Relaxed structures from a DFT study of interstitial Cu at the As core of the Lomer edge dislocation in GaAs (F-43m)

They can include metastable forms and reference structures, such as a clean host or a free molecule. Learned potentials proposed many of the starting structures, and made any amorphous part.

The defect in the dipole's cell (As280CuGa280, net moment 1 μB), relaxed in r2SCAN:
561
Lattice="19.9079 -20.1493 -2.0116 19.9108 20.1493 1.9971 0 0 16.0337" pbc="T T T"
Ga 19.951 -17.988 -0.008
As 22.046 -16.559 -0.01
As 18.076 -16.497 -0.007
Ga 24.427 -12.28 -0.01
Ga 20.44 -12.238 -0.007
Ga 16.539 -12.137 -0.007
Ga 12.625 -11.98 -0.005
As 26.504 -10.887 -0.011
As 18.526 -10.75 -0.007
As 22.452 -10.805 -0.008
As 10.61 -10.674 -0.004
As 14.631 -10.676 -0.006
Ga 8.629 -6.675 -0.003
Ga 12.594 -6.673 -0.005
Ga 16.494 -6.562 -0.006
Ga 20.364 -6.472 -0.008
Ga 24.376 -6.465 -0.009
Ga 28.465 -6.387 -0.01
Ga 32.558 -6.388 -0.01
As 10.61 -5.361 -0.004
As 6.723 -5.223 -0.003
As 14.499 -5.223 -0.005
As 18.35 -5.035 -0.007
As 22.314 -5.025 -0.009
As 26.354 -4.976 -0.009
As 34.677 -4.98 -0.01
As 30.512 -4.868 -0.01
Ga 9.398 -1.237 -0.004
Ga 11.831 -1.238 -0.004
Ga 5.558 -0.817 0
Ga 15.675 -0.821 -0.006
Ga 1.548 -0.734 0.003
Ga 19.688 -0.74 -0.007
Ga 23.724 -0.697 -0.008
Ga 37.309 -0.69 -0.009
Ga 27.799 -0.623 -0.01
Ga 33.232 -0.623 -0.009
As 19.554 -19.405 1.991
Ga 18.294 -15.079 1.994
Ga 22.258 -15.13 1.991
As 20.33 -13.661 1.997
As 24.345 -13.733 1.993
As 16.469 -13.515 1.998
Ga 18.526 -9.356 1.997
Ga 22.453 -9.359 1.995
Ga 26.495 -9.396 1.992
Ga 30.515 -9.405 1.992
Ga 10.611 -9.332 2
Ga 14.621 -9.331 1.999
As 8.601 -8.017 2.001
As 12.618 -8.015 1.999
As 16.572 -7.931 1.998
As 20.466 -7.896 1.996
As 24.462 -7.926 1.994
As 28.501 -7.884 1.993
Ga 10.612 -4.029 2
Ga 6.843 -3.862 2.001
Ga 14.384 -3.862 1.999
Ga 18.157 -3.623 1.997
Ga 22.127 -3.593 1.995
Ga 26.217 -3.519 1.995
Ga 34.809 -3.517 1.991
Ga 30.509 -3.369 1.993
As 8.788 -2.51 2
As 12.436 -2.513 2
As 5.119 -2.211 2.002
As 16.107 -2.213 1.998
As 20.044 -2.145 1.997
As 24.054 -2.116 1.996
As 36.983 -2.118 1.989
As 28.213 -2.018 1.994
As 32.815 -2.019 1.993
Ga 8.185 1.914 2.002
Ga 13.047 1.909 1.999
Ga 4.058 2.107 2.004
Ga 17.175 2.099 1.997
Ga 21.187 2.147 1.997
Ga 25.114 2.211 1.995
Ga 35.931 2.216 1.991
Ga 28.786 2.677 1.995
Ga 32.254 2.678 1.991
As 10.613 3.106 2
As 6.241 3.471 2.002
As 14.987 3.467 1.999
As 19.092 3.585 1.998
As 23.057 3.646 1.996
As 26.763 3.932 1.995
As 34.277 3.932 1.991
As 30.52 4.275 1.993
Ga 8.594 7.718 2.001
Ga 12.626 7.715 2
Ga 16.703 7.862 1.999
Ga 20.693 7.903 1.997
Ga 24.591 8.007 1.996
Ga 28.505 8.171 1.993
As 10.609 9.237 2.002
As 14.624 9.259 2.001
As 18.679 9.339 1.998
As 22.604 9.396 1.996
As 26.497 9.472 1.994
Ga 24.64 13.587 1.995
Ga 16.75 13.683 1.999
Ga 20.769 13.675 1.998
As 18.817 15.123 2.001
As 22.782 15.115 1.997
Ga 19.948 -17.959 3.954
As 22.055 -16.554 3.999
As 18.066 -16.489 4.005
Ga 24.43 -12.276 3.995
Ga 20.441 -12.236 3.999
Ga 16.54 -12.137 4.002
Ga 12.626 -11.979 4.004
As 26.507 -10.885 3.995
As 22.453 -10.804 3.999
As 10.61 -10.674 4.005
As 14.632 -10.676 4.003
As 18.526 -10.749 4.001
Ga 8.629 -6.675 4.005
Ga 12.594 -6.673 4.003
Ga 16.494 -6.562 4.002
Ga 20.365 -6.472 4
Ga 24.376 -6.465 3.998
Ga 28.464 -6.388 3.997
Ga 32.558 -6.388 3.994
As 10.61 -5.361 4.004
As 6.723 -5.223 4.005
As 14.499 -5.223 4.003
As 18.351 -5.035 4.001
As 22.315 -5.025 4
As 26.354 -4.976 3.999
As 34.677 -4.98 3.991
As 30.512 -4.868 3.995
Ga 9.398 -1.237 4.003
Ga 11.831 -1.238 4.004
Ga 5.558 -0.817 4.004
Ga 15.675 -0.821 4.002
Ga 1.548 -0.734 4.004
Ga 19.688 -0.74 4.001
Ga 23.724 -0.697 4
Ga 37.31 -0.689 3.988
Ga 27.799 -0.623 3.997
Ga 33.232 -0.623 3.994
As 7.751 0.532 4.005
As 13.478 0.529 4.003
As 3.682 0.701 4.006
As 17.55 0.697 4.001
As 21.581 0.747 4.001
As 25.611 0.827 3.999
As 35.428 0.831 3.994
As 29.275 1.338 3.999
As 31.763 1.34 3.995
Ga 10.612 4.633 4.004
Ga 6.403 4.916 4.003
Ga 14.825 4.909 4.003
Ga 18.879 5.007 4.002
Ga 22.84 5.059 4
Ga 26.674 5.304 3.999
Ga 34.367 5.305 3.995
Ga 30.52 5.575 3.997
As 8.579 6.213 4.004
As 12.646 6.21 4.004
As 16.79 6.41 4.003
As 20.803 6.482 4.001
As 24.659 6.631 4
As 28.51 6.837 3.998
As 32.53 6.836 3.997
Ga 14.632 10.75 4.004
Ga 18.678 10.785 4.002
Ga 22.606 10.79 4
Ga 26.51 10.816 3.999
As 16.668 12.222 4.003
As 24.558 12.218 3.999
As 12.624 12.264 4.004
As 20.665 12.251 4.001
Ga 22.98 16.529 4
Ga 19.007 16.56 4.002
As 21.091 18.007 4.001
As 19.585 -19.375 6.015
Ga 18.299 -15.074 6.008
Ga 22.267 -15.116 5.996
As 20.333 -13.657 6.004
As 24.353 -13.727 5.999
As 16.471 -13.514 6.007
Ga 18.526 -9.355 6.005
Ga 22.452 -9.359 6.003
Ga 26.493 -9.398 6
Ga 30.51 -9.41 5.998
Ga 10.61 -9.331 6.009
Ga 14.621 -9.33 6.007
As 8.6 -8.016 6.009
As 12.617 -8.014 6.008
As 16.572 -7.931 6.007
As 20.466 -7.896 6.005
As 24.461 -7.926 6.003
As 28.498 -7.885 6
Ga 10.611 -4.029 6.008
Ga 6.843 -3.862 6.008
Ga 14.384 -3.863 6.007
Ga 18.157 -3.623 6.005
Ga 22.126 -3.593 6.004
Ga 26.215 -3.519 6.003
Ga 34.796 -3.521 5.992
Ga 30.502 -3.372 6
As 8.788 -2.51 6.008
As 12.436 -2.514 6.008
As 5.122 -2.209 6.009
As 16.106 -2.213 6.006
As 20.043 -2.145 6.005
As 24.052 -2.116 6.005
As 36.983 -2.134 5.981
As 28.209 -2.019 6.002
As 32.809 -2.019 5.997
Ga 8.189 1.914 6.008
Ga 13.048 1.908 6.007
Ga 4.069 2.112 6.002
Ga 17.175 2.099 6.005
Ga 21.187 2.147 6.005
Ga 25.114 2.211 6.003
Ga 35.929 2.211 5.995
Ga 28.786 2.677 6.003
Ga 32.253 2.678 5.998
As 10.614 3.107 6.008
As 6.247 3.475 6.008
As 14.988 3.467 6.007
As 19.092 3.585 6.006
As 23.057 3.646 6.004
As 26.763 3.932 6.003
As 34.278 3.93 6.001
As 30.52 4.275 6.001
Ga 8.595 7.718 6.007
Ga 12.626 7.715 6.007
Ga 16.703 7.862 6.007
Ga 20.693 7.903 6.005
Ga 24.591 8.007 6.004
Ga 28.506 8.17 6.003
As 10.61 9.237 6.006
As 14.625 9.259 6.007
As 18.679 9.339 6.005
As 22.604 9.396 6.004
As 26.497 9.472 6.004
Ga 24.64 13.587 6.003
Ga 16.75 13.683 6.007
Ga 20.769 13.675 6.004
As 18.817 15.123 6.003
As 22.782 15.115 6.004
Ga 20 -17.929 8.01
As 18.082 -16.493 8.009
As 22.087 -16.529 8.007
Ga 24.43 -12.277 8.007
Ga 20.442 -12.235 8.009
Ga 16.54 -12.135 8.01
Ga 12.626 -11.979 8.012
As 26.506 -10.885 8.005
As 22.453 -10.803 8.008
As 10.61 -10.673 8.013
As 14.631 -10.675 8.011
As 18.527 -10.749 8.01
Ga 8.627 -6.675 8.014
Ga 12.592 -6.673 8.012
Ga 16.493 -6.562 8.011
Ga 20.363 -6.472 8.009
Ga 24.374 -6.466 8.007
Ga 28.458 -6.392 8.005
Ga 32.538 -6.405 7.998
As 10.608 -5.36 8.013
As 6.721 -5.222 8.013
As 14.498 -5.223 8.012
As 18.349 -5.035 8.01
As 22.313 -5.025 8.008
As 26.35 -4.977 8.007
As 34.659 -5.002 7.982
As 30.503 -4.872 8.004
Ga 9.4 -1.238 8.011
Ga 11.833 -1.24 8.013
Ga 5.57 -0.817 8.009
Ga 15.675 -0.821 8.01
Ga 1.591 -0.714 7.988
Ga 19.687 -0.74 8.009
Ga 23.723 -0.697 8.009
Ga 37.246 -0.732 7.982
Ga 27.795 -0.622 8.004
Ga 33.22 -0.628 7.998
As 7.759 0.534 8.014
As 13.478 0.529 8.011
As 3.709 0.717 8.013
As 17.549 0.697 8.009
As 21.581 0.747 8.009
As 25.61 0.828 8.008
As 35.42 0.837 8.007
As 29.273 1.338 8.007
As 31.76 1.341 8.003
Ga 10.614 4.633 8.012
Ga 6.407 4.918 8.011
Ga 14.826 4.909 8.011
Ga 18.879 5.007 8.01
Ga 22.84 5.059 8.009
Ga 26.674 5.304 8.007
Ga 34.369 5.305 8.004
Ga 30.521 5.575 8.006
As 8.582 6.215 8.012
As 12.647 6.211 8.012
As 16.79 6.41 8.011
As 20.804 6.482 8.009
As 24.659 6.631 8.008
As 28.511 6.836 8.007
As 32.531 6.835 8.005
Ga 14.629 10.746 8.011
Ga 18.676 10.782 8.009
Ga 22.606 10.788 8.008
Ga 26.509 10.817 8.008
As 16.665 12.218 8.008
As 20.663 12.248 8.006
As 24.556 12.219 8.008
As 12.618 12.257 8.005
Ga 22.982 16.532 8.003
Ga 19.013 16.555 8.003
As 21.092 18.01 8.006
As 19.586 -19.373 10.003
Ga 18.298 -15.075 10.011
Ga 22.267 -15.116 10.018
As 20.333 -13.657 10.014
As 24.352 -13.726 10.014
As 16.471 -13.514 10.014
Ga 18.525 -9.355 10.014
Ga 22.452 -9.359 10.013
Ga 26.492 -9.398 10.011
Ga 30.509 -9.41 10.01
Ga 10.61 -9.331 10.017
Ga 14.621 -9.33 10.015
As 8.6 -8.016 10.018
As 12.617 -8.014 10.016
As 16.572 -7.931 10.015
As 20.465 -7.896 10.013
As 24.46 -7.926 10.012
As 28.497 -7.885 10.01
Ga 10.605 -4.029 10.017
Ga 6.836 -3.864 10.018
Ga 14.381 -3.864 10.016
Ga 18.154 -3.623 10.014
Ga 22.123 -3.594 10.012
Ga 34.652 -3.603 10.007
Ga 26.208 -3.521 10.012
Ga 30.474 -3.375 10.009
As 8.78 -2.507 10.017
As 12.432 -2.516 10.017
As 5.113 -2.204 10.019
As 16.103 -2.213 10.015
As 36.896 -2.202 10.003
As 20.041 -2.145 10.014
As 24.049 -2.116 10.013
As 28.198 -2.017 10.011
As 32.765 -2.007 10.01
Cu 38.897 -0.712 10.015
Ga 8.197 1.915 10.018
Ga 13.049 1.908 10.016
Ga 4.083 2.118 10.02
Ga 17.175 2.099 10.014
Ga 21.187 2.147 10.014
Ga 25.115 2.211 10.012
Ga 35.942 2.214 10.007
Ga 28.787 2.678 10.011
Ga 32.257 2.676 10.008
As 10.617 3.108 10.017
As 6.257 3.478 10.018
As 14.988 3.467 10.015
As 19.093 3.585 10.015
As 23.057 3.646 10.013
As 26.764 3.932 10.012
As 34.283 3.928 10.008
As 30.524 4.274 10.01
Ga 8.595 7.718 10.017
Ga 12.625 7.714 10.016
Ga 16.703 7.861 10.015
Ga 20.693 7.902 10.013
Ga 24.591 8.007 10.012
Ga 28.506 8.17 10.011
As 10.609 9.238 10.016
As 14.623 9.258 10.016
As 18.679 9.338 10.013
As 22.603 9.396 10.012
As 26.497 9.471 10.012
Ga 24.639 13.587 10.012
Ga 16.744 13.67 10.016
Ga 20.766 13.664 10.013
As 18.813 15.113 9.998
As 22.773 15.114 10.005
As 22.055 -16.554 12.015
As 18.066 -16.489 12.015
Ga 24.43 -12.276 12.019
Ga 20.44 -12.236 12.02
Ga 16.54 -12.137 12.019
Ga 12.626 -11.979 12.02
As 26.506 -10.885 12.016
As 22.452 -10.804 12.017
As 10.61 -10.674 12.021
As 14.631 -10.676 12.019
As 18.526 -10.75 12.018
Ga 8.627 -6.675 12.022
Ga 12.592 -6.672 12.02
Ga 16.493 -6.562 12.019
Ga 20.363 -6.472 12.017
Ga 24.373 -6.466 12.016
Ga 28.458 -6.391 12.016
Ga 32.538 -6.405 12.02
As 10.607 -5.36 12.021
As 6.721 -5.222 12.023
As 14.498 -5.223 12.02
As 18.349 -5.035 12.018
As 22.313 -5.025 12.017
As 26.35 -4.977 12.017
As 34.658 -5.002 12.033
As 30.502 -4.871 12.015
Ga 9.4 -1.238 12.022
Ga 11.833 -1.24 12.021
Ga 5.571 -0.817 12.029
Ga 15.675 -0.821 12.019
Ga 19.687 -0.74 12.018
Ga 23.723 -0.697 12.018
Ga 37.241 -0.736 12.03
Ga 27.796 -0.622 12.017
Ga 33.22 -0.628 12.021
As 7.759 0.535 12.023
As 13.478 0.529 12.02
As 3.711 0.718 12.027
As 17.549 0.697 12.018
As 21.581 0.747 12.018
As 25.61 0.828 12.017
As 35.42 0.838 12.009
As 29.273 1.339 12.015
As 31.76 1.341 12.013
Ga 10.614 4.633 12.022
Ga 6.406 4.918 12.025
Ga 14.826 4.909 12.02
Ga 18.879 5.007 12.019
Ga 22.84 5.059 12.017
Ga 26.674 5.304 12.016
Ga 34.369 5.305 12.012
Ga 30.521 5.575 12.014
As 8.581 6.215 12.023
As 12.646 6.211 12.021
As 16.79 6.41 12.02
As 20.804 6.482 12.018
As 24.659 6.631 12.016
As 28.511 6.836 12.015
As 32.531 6.835 12.013
Ga 14.625 10.744 12.021
Ga 18.676 10.779 12.019
Ga 22.606 10.787 12.017
Ga 26.509 10.816 12.016
As 16.663 12.214 12.02
As 20.662 12.246 12.018
As 24.556 12.218 12.016
As 12.617 12.259 12.021
Ga 18.971 16.503 12.019
Ga 23 16.5 12.018
As 21.099 18.033 12.018
Ga 19.948 -17.959 12.065
Ga 1.592 -0.712 12.053
As 19.553 -19.405 14.027
Ga 18.294 -15.078 14.026
Ga 22.258 -15.13 14.024
As 20.33 -13.661 14.022
As 24.345 -13.733 14.02
As 16.469 -13.515 14.023
Ga 18.525 -9.356 14.023
Ga 22.452 -9.359 14.022
Ga 26.493 -9.397 14.02
Ga 30.51 -9.41 14.021
Ga 10.61 -9.332 14.025
Ga 14.621 -9.33 14.023
As 8.6 -8.016 14.026
As 12.617 -8.015 14.024
As 16.572 -7.931 14.024
As 20.465 -7.896 14.022
As 24.46 -7.926 14.021
As 28.498 -7.885 14.02
Ga 10.611 -4.029 14.026
Ga 6.843 -3.862 14.028
Ga 14.384 -3.863 14.025
Ga 18.157 -3.623 14.022
Ga 22.125 -3.593 14.021
Ga 26.215 -3.519 14.021
Ga 34.795 -3.522 14.024
Ga 30.502 -3.372 14.02
As 8.788 -2.51 14.026
As 12.436 -2.514 14.026
As 5.122 -2.209 14.029
As 16.106 -2.213 14.023
As 20.043 -2.145 14.022
As 24.052 -2.116 14.022
As 36.982 -2.135 14.031
As 28.209 -2.018 14.02
As 32.809 -2.019 14.022
Ga 8.189 1.915 14.029
Ga 13.048 1.909 14.024
Ga 4.069 2.112 14.039
Ga 17.175 2.099 14.022
Ga 21.187 2.147 14.022
Ga 25.114 2.211 14.021
Ga 35.929 2.211 14.021
Ga 28.786 2.677 14.021
Ga 32.253 2.677 14.018
As 10.614 3.107 14.026
As 6.247 3.475 14.03
As 14.987 3.467 14.024
As 19.092 3.585 14.023
As 23.057 3.646 14.022
As 26.763 3.932 14.02
As 34.278 3.93 14.015
As 30.52 4.275 14.018
Ga 8.594 7.718 14.027
Ga 12.625 7.714 14.026
Ga 16.702 7.861 14.024
Ga 20.693 7.902 14.022
Ga 24.591 8.007 14.021
Ga 28.506 8.17 14.019
As 10.609 9.238 14.027
As 14.623 9.258 14.026
As 18.679 9.338 14.024
As 22.603 9.396 14.021
As 26.497 9.471 14.02
Ga 24.639 13.587 14.019
Ga 16.743 13.67 14.023
Ga 20.766 13.664 14.023
As 18.813 15.112 14.039
As 22.773 15.114 14.029
As 7.751 0.533 16.031
As 13.478 0.529 16.028
As 3.682 0.701 16.035
As 17.55 0.697 16.026
As 21.581 0.747 16.026
As 25.611 0.827 16.025
As 35.427 0.831 16.022
As 29.275 1.339 16.024
As 31.763 1.34 16.021
Ga 10.612 4.633 16.031
Ga 6.403 4.917 16.034
Ga 14.825 4.909 16.028
Ga 18.879 5.007 16.027
Ga 22.84 5.059 16.026
Ga 26.674 5.304 16.024
Ga 34.367 5.304 16.021
Ga 30.52 5.575 16.023
As 8.579 6.214 16.031
As 12.646 6.211 16.03
As 16.79 6.41 16.029
As 20.803 6.482 16.026
As 24.659 6.631 16.025
As 28.51 6.836 16.023
As 32.53 6.836 16.021
Ga 14.629 10.746 16.03
Ga 18.676 10.782 16.028
Ga 22.606 10.788 16.026
Ga 26.509 10.817 16.023
As 16.665 12.218 16.031
As 20.663 12.248 16.03
As 24.556 12.219 16.024
As 12.618 12.258 16.036
Ga 22.982 16.533 16.031
Ga 19.013 16.554 16.034
As 21.092 18.01 16.029
